Relaxed structures from a DFT study of gaseous NbF2Cl; name: chlorodifluoroniobium

They can include metastable forms and fragments. An ion may have rearranged or come apart. Learned potentials proposed many of the starting structures.

The neutral form of NbF2Cl (1 Cl, 2 F and 1 Nb atoms, triplet), relaxed in ωB97X-D3(BJ):
4
pbc="F F F"
Nb -0.146 -0.146 -0.057
F 0.486 -1.889 0.115
F -1.758 0.602 -0.611
Cl 1.418 1.433 0.553

The cation of NbF2Cl (1 Cl, 2 F and 1 Nb atoms, charge +1, doublet), relaxed in ωB97X-D3(BJ):
4
pbc="F F F"
Nb -0.017 -0.13 -0.204
F 0.073 -1.743 0.589
F -1.585 0.567 -0.746
Cl 1.53 1.307 0.361

The anion of NbF2Cl (1 Cl, 2 F and 1 Nb atoms, charge -1, quartet), relaxed in ωB97X-D3(BJ):
4
pbc="F F F"
Nb -0.054 -0.055 -0.02
F 0.351 -1.984 0.039
F -1.866 0.405 -0.648
Cl 1.568 1.635 0.629
